Relaxed crystal structures

ReGe2 (I4/mmm), relaxed in r2SCAN:
{"group": "I4/mmm", "cell": {"a": 3.289, "c": 8.228}, "sites": [["Re", "2a", 0, 0, 0], ["Ge", "4e", 0, 0, 0.3369]]}

CrGe2 (I4/mmm), relaxed in r2SCAN:
{"group": "I4/mmm", "cell": {"a": 3.204, "c": 7.954}, "sites": [["Cr", "2a", 0, 0, 0], ["Ge", "4e", 0, 0, 0.3405]]}

Ge2C (I41/amd), relaxed in r2SCAN:
{"group": "I4_1/amd", "origin": 1, "cell": {"a": 3.48, "c": 15.065}, "sites": [["C", "4a", 0, 0, 0], ["Ge", "8e", 0, 0, 0.3224]]}
